Relaxed structures from a DFT study of Si on an outer site of N in free-standing monolayer WSi2N4

They can include metastable forms and reference structures, such as a clean host or a free molecule. Learned potentials proposed many of the starting structures, and made any amorphous part.

A slab (N143Si73W36, charge -1), relaxed in r2SCAN+rVV10:
252
Lattice="17.354 0 0 -8.677 15.029 0 0 0 23" pbc="T T F"
N 1.446 0.835 7.518
N 4.331 0.837 7.5
N 7.225 0.836 7.478
N 10.123 0.834 7.468
N 13.021 0.836 7.478
N 15.915 0.837 7.5
N 0.003 3.333 7.5
N 2.89 3.333 7.5
N 5.781 3.338 7.477
N 8.675 3.339 7.462
N 11.571 3.339 7.462
N 14.466 3.338 7.477
N -1.444 5.84 7.478
N 1.446 5.837 7.487
N 4.336 5.84 7.477
N 7.229 5.844 7.462
N 10.123 5.845 7.458
N 13.017 5.845 7.462
N 0 8.347 7.476
N 2.892 8.347 7.476
N -2.891 8.35 7.468
N 5.783 8.35 7.468
N 8.676 8.352 7.462
N 11.57 8.352 7.462
N -4.342 10.859 7.478
N -1.449 10.857 7.476
N 1.446 10.855 7.476
N 4.341 10.857 7.476
N 7.234 10.859 7.478
N 10.123 10.859 7.477
N -5.79 13.365 7.501
N -2.899 13.364 7.487
N -0.003 13.361 7.476
N 2.895 13.361 7.476
N 5.791 13.364 7.487
N 8.682 13.365 7.501
Si 0.002 1.669 8.019
Si 2.89 1.669 8.019
Si 5.78 1.67 7.987
Si 8.675 1.67 7.967
Si 11.571 1.67 7.967
Si 14.466 1.67 7.987
Si -1.444 4.171 7.987
Si 1.446 4.169 8.002
Si 4.336 4.171 7.987
Si 7.229 4.174 7.965
Si 10.123 4.174 7.959
Si 13.017 4.174 7.965
Si -2.891 6.679 7.967
Si 0.001 6.676 7.98
Si 2.891 6.676 7.98
Si 5.783 6.679 7.967
Si 8.676 6.68 7.959
Si 11.57 6.68 7.959
Si -4.339 9.186 7.967
Si -1.446 9.185 7.973
Si 1.446 9.183 7.976
Si 4.338 9.185 7.973
Si 7.231 9.186 7.967
Si 10.123 9.187 7.965
Si -5.787 11.694 7.987
Si -2.895 11.692 7.98
Si -0.001 11.69 7.976
Si 2.893 11.69 7.976
Si 5.787 11.692 7.98
Si 8.679 11.693 7.987
Si -7.231 14.197 8.019
Si -4.344 14.197 8.002
Si -1.45 14.196 7.98
Si 1.446 14.195 7.973
Si 4.342 14.196 7.98
Si 7.236 14.197 8.002
N 5.777 1.671 9.716
N 8.677 1.669 9.697
N 11.569 1.669 9.697
N 14.469 1.671 9.716
N -1.444 4.169 9.716
N 1.446 4.166 9.731
N 4.336 4.169 9.716
N 7.231 4.175 9.694
N 10.123 4.175 9.689
N 13.015 4.175 9.694
N -2.891 6.681 9.697
N 0.001 6.678 9.71
N 2.891 6.678 9.71
N 5.783 6.681 9.697
N 8.677 6.68 9.689
N 11.57 6.68 9.689
N -4.337 9.186 9.697
N -1.445 9.185 9.703
N 1.446 9.184 9.706
N 4.337 9.185 9.703
N 7.229 9.186 9.697
N 10.123 9.184 9.694
N -5.789 11.695 9.716
N -2.894 11.692 9.71
N -0.001 11.69 9.706
N 2.893 11.69 9.706
N 5.786 11.692 9.71
N 8.681 11.695 9.716
N -4.347 14.199 9.732
N -1.449 14.195 9.71
N 1.446 14.193 9.703
N 4.341 14.195 9.71
N 7.239 14.199 9.731
N 0.006 1.667 9.751
N 2.886 1.667 9.751
N -7.231 14.202 9.751
W 7.234 2.508 10.949
W 10.123 2.507 10.944
W 13.012 2.508 10.949
W 5.789 5.011 10.949
W 8.679 5.011 10.941
W 11.568 5.011 10.941
W 14.457 5.011 10.949
W -4.34 7.514 10.944
W 7.232 7.514 10.943
W 10.123 7.513 10.941
W 8.678 10.015 10.948
W 11.568 10.015 10.949
W 0.003 0.002 11.011
W 2.889 0.002 11.011
W 5.785 0.002 10.969
W 8.677 0.001 10.954
W 11.569 0.001 10.954
W 14.461 0.002 10.968
W -1.444 2.504 10.986
W 1.446 2.502 11.011
W 4.336 2.504 10.986
W -0.001 5.01 10.968
W 2.894 5.01 10.968
W -1.447 7.515 10.954
W 1.446 7.515 10.96
W 4.339 7.515 10.954
W -2.893 10.019 10.954
W 0 10.02 10.956
W 2.892 10.02 10.956
W 5.785 10.019 10.954
W -7.231 12.527 10.986
W -4.34 12.524 10.969
W -1.447 12.525 10.96
W 1.446 12.525 10.956
W 4.339 12.525 10.96
W 7.232 12.523 10.968
N 5.807 1.678 12.207
N 8.683 1.675 12.198
N 11.563 1.675 12.198
N 14.44 1.678 12.207
N -1.464 4.191 12.207
N 1.446 4.189 12.226
N 4.356 4.191 12.207
N 7.24 4.18 12.195
N 10.123 4.178 12.192
N 13.007 4.18 12.195
N -2.899 6.683 12.197
N -0.003 6.685 12.211
N 2.896 6.685 12.211
N 5.792 6.683 12.197
N 8.679 6.678 12.191
N 11.567 6.678 12.191
N -4.34 9.177 12.197
N -1.447 9.184 12.205
N 1.446 9.186 12.208
N 4.339 9.184 12.205
N 7.232 9.177 12.197
N 10.123 9.174 12.195
N -5.78 11.666 12.207
N -2.89 11.684 12.211
N 0.001 11.689 12.208
N 2.891 11.689 12.208
N 5.782 11.684 12.211
N 8.673 11.666 12.207
N -4.326 14.187 12.227
N -1.44 14.195 12.211
N 1.446 14.196 12.205
N 4.332 14.195 12.211
N 7.219 14.187 12.226
N 0.002 1.669 12.279
N 2.89 1.669 12.28
N -7.231 14.197 12.279
Si 5.819 1.674 13.939
Si 8.687 1.672 13.931
Si 11.559 1.672 13.931
Si 14.427 1.674 13.939
Si -1.466 4.203 13.939
Si 4.359 4.203 13.939
Si 7.239 4.18 13.929
Si 10.123 4.177 13.924
Si 13.007 4.18 13.929
Si -2.899 6.688 13.931
Si -0.002 6.685 13.946
Si 2.894 6.685 13.946
Si 5.792 6.688 13.93
Si 8.679 6.678 13.924
Si 11.567 6.678 13.924
Si -4.335 9.175 13.931
Si -1.445 9.185 13.939
Si 1.446 9.186 13.942
Si 4.337 9.185 13.939
Si 7.227 9.174 13.93
Si 10.123 9.175 13.929
Si -5.771 11.658 13.939
Si -2.889 11.685 13.947
Si 0.001 11.689 13.942
Si 2.891 11.689 13.942
Si 5.781 11.685 13.946
Si 8.663 11.657 13.939
Si -1.441 14.194 13.947
Si 1.446 14.193 13.939
Si 4.332 14.194 13.946
Si 1.446 4.184 13.967
Si -4.331 14.19 13.968
Si 7.223 14.19 13.967
Si -0.024 1.684 14.07
Si 2.917 1.684 14.07
Si -7.231 14.165 14.07
N 4.429 0.829 14.44
N 7.263 0.836 14.435
N 10.123 0.835 14.431
N 12.983 0.836 14.435
N 15.818 0.829 14.44
N 8.684 3.344 14.425
N 11.562 3.344 14.425
N -0.039 3.422 14.439
N 2.932 3.422 14.44
N 5.805 3.352 14.429
N 14.442 3.351 14.429
N 7.237 5.849 14.425
N 10.123 5.845 14.422
N 13.009 5.849 14.425
N -1.463 5.872 14.435
N 1.446 5.869 14.445
N 4.355 5.872 14.435
N -2.892 8.35 14.431
N 5.784 8.35 14.431
N 8.676 8.342 14.424
N 11.57 8.342 14.425
N -0.001 8.357 14.438
N 2.893 8.357 14.438
N -4.323 10.826 14.435
N 7.215 10.826 14.435
N 10.123 10.831 14.428
N -1.44 10.851 14.438
N 1.446 10.855 14.438
N 4.332 10.851 14.438
N -5.734 13.284 14.44
N -2.872 13.348 14.445
N 5.764 13.348 14.445
N 8.626 13.284 14.439
N 0.006 13.356 14.438
N 2.886 13.356 14.438
Si 1.447 0.834 15.542

A slab (N143Si73W36, charge -1), relaxed in HSE06:
252
Lattice="17.3367 0 0 -8.6683 15.014 0 0 0 23" pbc="T T F"
N 1.445 0.834 7.526
N 4.327 0.835 7.509
N 7.218 0.834 7.486
N 10.113 0.833 7.476
N 13.008 0.834 7.486
N 15.9 0.835 7.509
N 0.003 3.329 7.51
N 2.887 3.329 7.509
N 5.775 3.334 7.486
N 8.667 3.335 7.471
N 11.559 3.335 7.471
N 14.452 3.334 7.486
N -1.442 5.834 7.486
N 1.445 5.83 7.496
N 4.332 5.834 7.486
N 7.222 5.838 7.471
N 10.113 5.839 7.466
N 13.005 5.838 7.471
N -2.888 8.342 7.476
N 0.001 8.338 7.484
N 2.889 8.338 7.484
N 5.778 8.342 7.476
N 8.668 8.343 7.47
N 11.558 8.343 7.471
N -4.337 10.848 7.486
N -1.447 10.845 7.484
N 1.445 10.843 7.485
N 4.337 10.845 7.484
N 7.227 10.848 7.486
N 10.113 10.848 7.485
N -2.897 13.35 7.496
N -0.003 13.347 7.485
N 2.892 13.347 7.485
N 5.786 13.35 7.496
N -5.784 13.352 7.509
N 8.673 13.352 7.509
Si 0.003 1.667 8.029
Si 2.887 1.667 8.029
Si 5.774 1.668 7.996
Si 8.667 1.667 7.976
Si 11.559 1.667 7.977
Si 14.452 1.668 7.996
Si -1.442 4.166 7.996
Si 1.445 4.164 8.012
Si 4.332 4.166 7.996
Si 7.222 4.169 7.974
Si 10.113 4.17 7.968
Si 13.004 4.169 7.974
Si -2.888 6.672 7.976
Si 0.001 6.669 7.989
Si 2.889 6.669 7.989
Si 5.777 6.672 7.976
Si 8.668 6.673 7.968
Si 11.559 6.673 7.968
Si -4.334 9.177 7.976
Si -1.445 9.175 7.982
Si 1.445 9.174 7.985
Si 4.334 9.175 7.982
Si 7.224 9.177 7.976
Si 10.113 9.177 7.973
Si -5.781 11.682 7.996
Si -2.892 11.68 7.989
Si -0.001 11.678 7.985
Si 2.891 11.678 7.985
Si 5.782 11.68 7.989
Si 8.671 11.682 7.996
Si -7.224 14.183 8.029
Si -4.339 14.183 8.011
Si -1.448 14.181 7.989
Si 1.445 14.18 7.982
Si 4.338 14.181 7.989
Si 7.229 14.183 8.011
N 5.771 1.669 9.725
N 8.668 1.666 9.706
N 11.558 1.666 9.706
N 14.455 1.669 9.725
N -1.442 4.164 9.725
N 1.445 4.16 9.741
N 4.331 4.164 9.725
N 7.224 4.171 9.702
N 10.113 4.17 9.697
N 13.002 4.171 9.702
N -2.888 6.674 9.705
N 0.001 6.67 9.719
N 2.888 6.67 9.719
N 5.777 6.674 9.705
N 8.668 6.673 9.697
N 11.558 6.673 9.697
N -4.333 9.176 9.705
N -1.444 9.176 9.712
N 1.445 9.174 9.715
N 4.333 9.176 9.712
N 7.222 9.176 9.705
N 10.113 9.175 9.702
N -5.783 11.684 9.725
N -2.891 11.68 9.718
N -0.001 11.678 9.715
N 2.89 11.678 9.715
N 5.781 11.68 9.718
N 8.673 11.684 9.725
N -4.343 14.185 9.741
N -1.448 14.18 9.719
N 1.445 14.179 9.712
N 4.337 14.18 9.719
N 7.233 14.185 9.741
N 0.006 1.664 9.761
N 2.883 1.665 9.761
N -7.223 14.187 9.76
W 7.227 2.505 10.949
W 10.113 2.504 10.944
W 12.999 2.505 10.949
W 5.783 5.006 10.949
W 8.67 5.006 10.94
W 11.556 5.006 10.94
W 14.443 5.006 10.949
W -4.335 7.506 10.943
W 7.225 7.506 10.943
W 10.113 7.505 10.94
W 8.669 10.005 10.948
W 11.557 10.005 10.949
W 0.003 0.002 11.012
W 2.886 0.002 11.012
W 5.779 0.001 10.969
W 8.669 0.001 10.955
W 11.557 0.001 10.955
W 14.447 0.001 10.969
W -1.442 2.501 10.987
W 1.445 2.499 11.012
W 4.332 2.501 10.987
W -0.001 5.004 10.969
W 2.891 5.004 10.969
W -1.445 7.507 10.954
W 1.445 7.506 10.96
W 4.335 7.507 10.954
W -2.89 10.009 10.954
W 0 10.009 10.957
W 2.89 10.009 10.957
W 5.779 10.009 10.954
W -7.224 12.514 10.986
W -4.335 12.511 10.969
W -1.445 12.512 10.96
W 1.445 12.512 10.957
W 4.335 12.512 10.96
W 7.225 12.511 10.969
N 5.801 1.676 12.199
N 8.674 1.673 12.189
N 11.552 1.673 12.19
N 14.425 1.676 12.2
N -1.463 4.186 12.2
N 1.445 4.185 12.22
N 4.352 4.186 12.2
N 7.232 4.175 12.187
N 10.113 4.173 12.183
N 12.994 4.176 12.187
N -2.897 6.676 12.189
N -0.003 6.678 12.203
N 2.893 6.678 12.203
N 5.786 6.675 12.189
N 8.671 6.671 12.183
N 11.555 6.672 12.183
N -4.335 9.168 12.189
N -1.446 9.175 12.197
N 1.445 9.177 12.2
N 4.335 9.175 12.197
N 7.225 9.168 12.189
N 10.113 9.165 12.186
N -5.774 11.655 12.199
N -2.887 11.672 12.203
N 0.001 11.677 12.2
N 2.888 11.677 12.2
N 5.776 11.672 12.203
N 8.664 11.654 12.199
N -4.322 14.173 12.219
N -1.439 14.18 12.203
N 1.445 14.181 12.197
N 4.328 14.18 12.203
N 7.211 14.173 12.219
N 0.001 1.667 12.272
N 2.889 1.668 12.271
N -7.223 14.181 12.271
Si 5.813 1.672 13.932
Si 8.679 1.67 13.922
Si 11.547 1.67 13.922
Si 14.412 1.672 13.932
Si -1.466 4.199 13.932
Si 4.355 4.198 13.931
Si 7.232 4.175 13.921
Si 10.113 4.173 13.915
Si 12.994 4.176 13.921
Si -2.897 6.681 13.922
Si -0.002 6.678 13.938
Si 2.892 6.678 13.938
Si 5.786 6.681 13.922
Si 8.67 6.672 13.915
Si 11.556 6.672 13.915
Si -4.331 9.165 13.922
Si -1.444 9.176 13.93
Si 1.445 9.177 13.934
Si 4.333 9.176 13.93
Si 7.22 9.165 13.922
Si 10.113 9.166 13.92
Si -5.764 11.646 13.931
Si 8.654 11.646 13.931
Si -2.886 11.673 13.938
Si 0.001 11.677 13.934
Si 2.888 11.677 13.934
Si 5.776 11.673 13.938
Si -1.439 14.179 13.938
Si 1.445 14.179 13.931
Si 4.329 14.179 13.939
Si 1.445 4.178 13.96
Si -4.327 14.176 13.96
Si 7.217 14.176 13.96
Si -0.026 1.684 14.062
Si 2.916 1.683 14.061
Si -7.223 14.149 14.06
N 4.425 0.828 14.434
N 7.256 0.835 14.428
N 10.113 0.834 14.423
N 12.97 0.835 14.428
N 15.801 0.828 14.434
N 5.799 3.348 14.421
N 8.675 3.34 14.416
N 11.55 3.34 14.417
N 14.427 3.348 14.421
N -0.04 3.418 14.434
N 2.93 3.417 14.433
N 7.23 5.843 14.416
N 10.113 5.839 14.413
N 12.996 5.843 14.416
N -1.462 5.866 14.428
N 1.445 5.862 14.437
N 4.351 5.866 14.428
N -2.889 8.341 14.423
N 0 8.348 14.43
N 2.89 8.348 14.43
N 5.779 8.341 14.423
N 8.668 8.333 14.416
N 11.558 8.333 14.416
N -4.319 10.815 14.428
N -1.439 10.84 14.43
N 1.445 10.843 14.431
N 4.329 10.84 14.43
N 7.209 10.816 14.427
N 10.113 10.82 14.42
N -5.728 13.27 14.433
N -2.869 13.334 14.438
N 0.006 13.343 14.431
N 2.883 13.343 14.431
N 5.759 13.334 14.438
N 8.618 13.271 14.433
Si 1.445 0.833 15.534

A slab (N143Si73W36, charge -2, net moment 1 μB), relaxed in r2SCAN+rVV10:
252
Lattice="17.354 0 0 -8.677 15.029 0 0 0 23" pbc="T T F"
N 1.446 0.836 7.525
N 4.33 0.837 7.507
N 7.225 0.836 7.481
N 10.123 0.834 7.47
N 13.022 0.836 7.481
N 15.916 0.837 7.507
N 0.003 3.333 7.507
N 2.889 3.333 7.507
N 5.78 3.338 7.481
N 8.675 3.339 7.464
N 11.571 3.339 7.464
N 14.466 3.338 7.481
N -1.444 5.839 7.481
N 1.446 5.836 7.491
N 4.336 5.839 7.481
N 7.229 5.844 7.464
N 10.123 5.845 7.459
N 13.017 5.844 7.464
N 0 8.346 7.478
N 2.892 8.346 7.478
N -2.892 8.35 7.47
N 5.784 8.35 7.469
N 8.676 8.352 7.464
N 11.569 8.352 7.464
N -4.342 10.86 7.481
N -1.449 10.857 7.478
N 1.446 10.855 7.478
N 4.341 10.857 7.478
N 7.234 10.86 7.481
N 10.123 10.86 7.481
N -5.79 13.366 7.507
N -2.9 13.364 7.491
N -0.003 13.361 7.478
N 2.895 13.361 7.478
N 5.792 13.364 7.492
N 8.682 13.366 7.507
Si 0.003 1.669 8.034
Si 2.889 1.669 8.034
Si 5.78 1.67 7.999
Si 8.675 1.67 7.978
Si 11.571 1.67 7.978
Si 14.466 1.67 8
Si -1.444 4.171 8
Si 1.446 4.169 8.015
Si 4.336 4.171 7.999
Si 7.229 4.174 7.976
Si 10.123 4.174 7.969
Si 13.017 4.174 7.976
Si -2.891 6.679 7.978
Si 0.001 6.676 7.992
Si 2.891 6.676 7.992
Si 5.783 6.679 7.978
Si 8.676 6.68 7.969
Si 11.57 6.68 7.969
Si -4.339 9.186 7.978
Si -1.447 9.185 7.984
Si 1.446 9.183 7.987
Si 4.339 9.185 7.983
Si 7.231 9.187 7.978
Si 10.123 9.187 7.976
Si -5.787 11.694 7.999
Si -2.896 11.692 7.992
Si -0.001 11.69 7.987
Si 2.894 11.691 7.987
Si 5.788 11.693 7.992
Si 8.679 11.694 7.999
Si -7.231 14.198 8.034
Si -4.344 14.198 8.016
Si -1.45 14.196 7.992
Si 1.446 14.195 7.984
Si 4.343 14.196 7.992
Si 7.236 14.198 8.015
N 5.778 1.673 9.725
N 8.675 1.669 9.704
N 11.57 1.667 9.705
N 14.47 1.673 9.726
N -1.443 4.166 9.726
N 1.447 4.165 9.741
N 4.334 4.168 9.725
N 7.231 4.174 9.701
N 10.124 4.176 9.696
N 13.013 4.176 9.701
N -2.89 6.682 9.704
N -0.001 6.677 9.718
N 2.891 6.675 9.718
N 5.784 6.682 9.704
N 8.675 6.68 9.696
N 11.57 6.678 9.696
N -4.339 9.186 9.704
N -1.445 9.184 9.711
N 1.447 9.185 9.714
N 4.336 9.186 9.711
N 7.23 9.184 9.704
N 10.124 9.185 9.701
N -5.789 11.694 9.725
N -2.893 11.693 9.718
N -0.003 11.69 9.714
N 2.894 11.689 9.714
N 5.788 11.694 9.718
N 8.68 11.696 9.725
N -4.35 14.2 9.742
N -1.449 14.193 9.718
N 1.447 14.195 9.711
N 4.34 14.196 9.718
N 7.241 14.199 9.742
N 0.005 1.667 9.762
N 2.886 1.665 9.763
N -7.23 14.203 9.763
W 10.123 2.507 10.95
W 8.678 5.011 10.947
W 11.567 5.011 10.947
W 7.232 7.514 10.95
W 10.123 7.513 10.947
W 13.014 7.514 10.95
W 0.003 0.003 11.021
W 2.889 0.003 11.021
W 5.785 0.002 10.976
W 8.677 0.001 10.961
W 11.569 0.001 10.961
W 14.461 0.002 10.977
W -1.443 2.504 10.995
W 1.446 2.502 11.021
W 4.336 2.503 10.995
W 7.234 2.509 10.956
W 13.012 2.509 10.955
W -0.001 5.009 10.977
W 2.893 5.009 10.977
W 5.789 5.011 10.955
W 14.457 5.011 10.955
W -1.447 7.515 10.961
W 1.446 7.514 10.967
W 4.339 7.515 10.96
W -2.893 10.019 10.961
W 0 10.019 10.963
W 2.892 10.02 10.963
W 5.785 10.019 10.96
W 8.678 10.015 10.955
W 11.568 10.015 10.956
W -7.231 12.528 10.995
W -4.34 12.523 10.976
W -1.447 12.525 10.967
W 1.446 12.525 10.963
W 4.339 12.525 10.967
W 7.232 12.524 10.976
N 5.808 1.679 12.214
N 8.681 1.676 12.203
N 11.564 1.674 12.203
N 14.44 1.68 12.214
N -1.464 4.189 12.214
N 1.447 4.191 12.234
N 4.355 4.191 12.214
N 7.24 4.179 12.201
N 10.124 4.179 12.196
N 13.005 4.181 12.201
N -2.899 6.684 12.203
N -0.005 6.685 12.217
N 2.896 6.683 12.217
N 5.793 6.684 12.203
N 8.678 6.679 12.196
N 11.567 6.677 12.196
N -4.342 9.177 12.203
N -1.447 9.182 12.211
N 1.447 9.187 12.214
N 4.338 9.184 12.21
N 7.233 9.175 12.202
N 10.124 9.175 12.201
N -5.78 11.665 12.214
N -2.889 11.685 12.217
N -0.001 11.689 12.214
N 2.892 11.687 12.214
N 5.783 11.685 12.217
N 8.671 11.666 12.214
N -4.328 14.188 12.234
N -1.44 14.193 12.217
N 1.447 14.197 12.211
N 4.331 14.195 12.217
N 7.219 14.186 12.234
N 0 1.67 12.289
N 2.891 1.668 12.289
N -7.23 14.198 12.288
Si 5.821 1.674 13.942
Si 8.688 1.672 13.933
Si 11.558 1.672 13.933
Si 14.426 1.674 13.943
Si -1.467 4.204 13.943
Si 4.36 4.204 13.942
Si 7.24 4.18 13.931
Si 10.123 4.178 13.926
Si 13.006 4.18 13.932
Si -2.9 6.688 13.933
Si -0.002 6.686 13.949
Si 2.895 6.686 13.949
Si 5.792 6.688 13.932
Si 8.679 6.678 13.926
Si 11.567 6.679 13.926
Si -4.335 9.174 13.933
Si -1.445 9.185 13.941
Si 1.446 9.187 13.944
Si 4.337 9.185 13.941
Si 7.227 9.174 13.932
Si 10.123 9.174 13.931
Si -5.77 11.657 13.942
Si -2.888 11.684 13.949
Si 0.001 11.689 13.944
Si 2.89 11.689 13.944
Si 5.78 11.685 13.949
Si 8.662 11.657 13.942
Si -1.44 14.193 13.949
Si 1.446 14.193 13.941
Si 4.332 14.194 13.949
Si 1.447 4.185 13.972
Si -4.33 14.189 13.971
Si 7.222 14.19 13.972
Si -0.029 1.687 14.074
Si 2.922 1.687 14.074
Si -7.231 14.16 14.074
N 7.264 0.836 14.446
N 10.123 0.835 14.442
N 12.982 0.836 14.446
N 8.685 3.344 14.435
N 11.562 3.344 14.435
N 5.805 3.352 14.439
N 14.441 3.352 14.44
N 7.238 5.849 14.435
N 10.123 5.845 14.432
N 13.008 5.85 14.435
N -1.464 5.873 14.446
N 4.356 5.873 14.446
N -2.892 8.35 14.441
N 5.784 8.35 14.441
N 8.676 8.341 14.435
N 11.57 8.341 14.435
N -0.001 8.357 14.449
N 2.893 8.357 14.449
N -4.322 10.825 14.446
N 7.215 10.825 14.446
N 10.123 10.831 14.439
N -1.44 10.85 14.449
N 1.446 10.855 14.449
N 4.332 10.85 14.449
N 0.007 13.356 14.449
N 2.885 13.356 14.449
N 4.431 0.828 14.451
N 15.815 0.829 14.452
N -0.04 3.424 14.451
N 2.933 3.424 14.451
N 1.446 5.87 14.456
N -5.733 13.282 14.451
N -2.871 13.347 14.456
N 5.763 13.348 14.456
N 8.625 13.283 14.451
Si 1.447 0.835 15.541

A slab (N143Si73W36, charge -2, net moment 1 μB), relaxed in r2SCAN+rVV10:
252
Lattice="17.354 0 0 -8.677 15.029 0 0 0 23" pbc="T T F"
N 1.446 0.835 7.524
N 4.331 0.837 7.507
N 7.225 0.836 7.481
N 10.123 0.834 7.47
N 13.022 0.836 7.482
N 15.916 0.837 7.507
N 0.003 3.333 7.506
N 2.889 3.333 7.506
N 5.78 3.338 7.481
N 8.675 3.339 7.465
N 11.571 3.339 7.465
N 14.466 3.338 7.481
N -1.444 5.84 7.481
N 1.446 5.836 7.491
N 4.336 5.84 7.481
N 7.229 5.844 7.464
N 10.123 5.845 7.46
N 13.018 5.844 7.465
N 0 8.347 7.479
N 2.892 8.347 7.479
N -2.891 8.351 7.47
N 5.784 8.351 7.47
N 8.676 8.352 7.465
N 11.57 8.352 7.465
N -4.342 10.86 7.482
N -1.449 10.857 7.479
N 1.446 10.855 7.479
N 4.341 10.857 7.479
N 7.234 10.86 7.482
N 10.123 10.86 7.481
N -5.79 13.366 7.507
N -2.9 13.364 7.492
N -0.003 13.361 7.479
N 2.895 13.361 7.479
N 5.792 13.364 7.492
N 8.682 13.366 7.507
Si 0.003 1.669 8.034
Si 2.89 1.669 8.033
Si 5.78 1.67 8
Si 8.675 1.67 7.979
Si 11.571 1.67 7.979
Si 14.466 1.67 7.999
Si -1.444 4.171 7.999
Si 1.446 4.169 8.015
Si 4.336 4.171 7.999
Si 7.229 4.174 7.976
Si 10.123 4.174 7.97
Si 13.017 4.174 7.976
Si -2.891 6.679 7.978
Si 0.001 6.676 7.992
Si 2.891 6.676 7.992
Si 5.783 6.679 7.978
Si 8.676 6.68 7.97
Si 11.57 6.68 7.97
Si -4.339 9.187 7.978
Si -1.446 9.185 7.984
Si 1.446 9.183 7.987
Si 4.339 9.185 7.984
Si 7.231 9.186 7.979
Si 10.123 9.187 7.976
Si -5.787 11.694 8
Si -2.895 11.692 7.992
Si -0.001 11.69 7.987
Si 2.894 11.69 7.987
Si 5.788 11.692 7.992
Si 8.679 11.694 8
Si -7.231 14.198 8.034
Si -4.344 14.198 8.015
Si -1.45 14.196 7.992
Si 1.446 14.195 7.984
Si 4.342 14.196 7.992
Si 7.236 14.198 8.016
N 5.776 1.673 9.725
N 8.676 1.667 9.705
N 11.571 1.669 9.705
N 14.468 1.673 9.725
N -1.442 4.168 9.725
N 1.445 4.166 9.741
N 4.335 4.166 9.725
N 7.233 4.176 9.701
N 10.122 4.176 9.696
N 13.015 4.174 9.702
N -2.892 6.682 9.704
N 0.001 6.675 9.718
N 2.893 6.677 9.718
N 5.782 6.682 9.704
N 8.676 6.679 9.696
N 11.571 6.68 9.696
N -4.338 9.184 9.704
N -1.444 9.186 9.711
N 1.445 9.185 9.714
N 4.337 9.184 9.711
N 7.231 9.186 9.705
N 10.122 9.186 9.702
N -5.788 11.696 9.725
N -2.896 11.694 9.718
N -0.002 11.689 9.714
N 2.895 11.69 9.714
N 5.786 11.694 9.718
N 8.682 11.694 9.725
N -4.349 14.199 9.741
N -1.448 14.195 9.718
N 1.445 14.195 9.711
N 4.341 14.194 9.718
N 7.242 14.2 9.742
N 0.006 1.665 9.762
N 2.887 1.667 9.762
N -7.232 14.203 9.763
W 10.123 2.507 10.949
W 8.679 5.011 10.946
W 11.568 5.011 10.946
W -4.34 7.514 10.95
W 7.232 7.514 10.949
W 10.123 7.513 10.946
W 0.004 0.003 11.021
W 2.889 0.003 11.021
W 5.785 0.002 10.976
W 8.677 0.001 10.961
W 11.569 0.001 10.961
W 14.461 0.002 10.976
W -1.443 2.504 10.995
W 1.446 2.502 11.021
W 4.335 2.503 10.995
W 7.234 2.509 10.955
W 13.012 2.509 10.955
W -0.001 5.01 10.976
W 2.893 5.01 10.976
W 5.789 5.011 10.955
W 14.457 5.011 10.955
W -1.447 7.515 10.96
W 1.446 7.514 10.967
W 4.339 7.515 10.96
W -2.893 10.019 10.96
W 0 10.02 10.963
W 2.892 10.02 10.963
W 5.785 10.019 10.96
W 8.678 10.015 10.955
W 11.568 10.016 10.955
W -7.231 12.528 10.995
W -4.34 12.524 10.976
W -1.447 12.525 10.967
W 1.446 12.525 10.963
W 4.339 12.525 10.967
W 7.232 12.523 10.976
N 5.806 1.68 12.213
N 8.682 1.674 12.203
N 11.565 1.676 12.202
N 14.438 1.679 12.213
N -1.463 4.191 12.213
N 1.445 4.191 12.234
N 4.356 4.189 12.213
N 7.241 4.181 12.2
N 10.122 4.179 12.196
N 13.006 4.179 12.2
N -2.901 6.684 12.202
N -0.004 6.684 12.216
N 2.897 6.685 12.216
N 5.791 6.684 12.202
N 8.679 6.677 12.196
N 11.569 6.679 12.196
N -4.34 9.176 12.202
N -1.446 9.184 12.21
N 1.445 9.187 12.213
N 4.339 9.183 12.21
N 7.234 9.177 12.202
N 10.122 9.176 12.2
N -5.779 11.666 12.213
N -2.891 11.685 12.216
N 0 11.687 12.213
N 2.893 11.689 12.213
N 5.781 11.685 12.216
N 8.672 11.665 12.213
N -4.327 14.186 12.234
N -1.439 14.195 12.217
N 1.445 14.197 12.21
N 4.332 14.194 12.217
N 7.22 14.188 12.234
N 0.002 1.668 12.289
N 2.891 1.669 12.289
N -7.232 14.199 12.289
Si 5.82 1.674 13.942
Si 8.688 1.672 13.932
Si 11.558 1.672 13.932
Si 14.426 1.674 13.942
Si -1.467 4.204 13.942
Si 4.36 4.204 13.942
Si 7.24 4.18 13.931
Si 10.123 4.178 13.925
Si 13.007 4.18 13.931
Si -2.9 6.688 13.932
Si -0.002 6.686 13.948
Si 2.895 6.686 13.948
Si 5.792 6.688 13.932
Si 8.679 6.679 13.925
Si 11.567 6.679 13.925
Si -4.335 9.174 13.932
Si -1.445 9.185 13.941
Si 1.446 9.187 13.944
Si 4.338 9.185 13.94
Si 7.227 9.174 13.932
Si 10.123 9.175 13.931
Si -5.77 11.657 13.942
Si -2.888 11.685 13.948
Si 0.001 11.689 13.944
Si 2.891 11.689 13.944
Si 5.78 11.685 13.948
Si 8.662 11.657 13.942
Si -1.44 14.193 13.949
Si 1.446 14.193 13.941
Si 4.332 14.194 13.949
Si 1.446 4.185 13.971
Si -4.33 14.189 13.971
Si 7.222 14.19 13.971
Si -0.029 1.688 14.074
Si 2.922 1.687 14.074
Si -7.231 14.16 14.074
N 7.264 0.836 14.445
N 10.123 0.835 14.441
N 12.982 0.836 14.445
N 8.685 3.344 14.434
N 11.562 3.344 14.434
N 5.805 3.352 14.439
N 14.441 3.352 14.439
N 7.238 5.85 14.434
N 10.123 5.845 14.431
N 13.008 5.85 14.434
N -1.464 5.873 14.445
N 4.356 5.873 14.445
N 5.784 8.35 14.44
N 8.677 8.341 14.434
N 11.57 8.341 14.434
N -2.892 8.35 14.441
N -0.001 8.357 14.448
N 2.893 8.357 14.448
N -4.323 10.826 14.445
N 7.215 10.826 14.445
N 10.123 10.831 14.438
N -1.44 10.85 14.448
N 1.446 10.855 14.449
N 4.332 10.85 14.448
N 0.007 13.356 14.448
N 2.885 13.356 14.448
N 4.431 0.828 14.451
N 15.815 0.829 14.451
N -0.04 3.424 14.451
N 2.933 3.424 14.451
N 1.446 5.87 14.455
N -5.733 13.283 14.451
N -2.871 13.347 14.455
N 5.763 13.347 14.456
N 8.625 13.283 14.451
Si 1.446 0.835 15.54
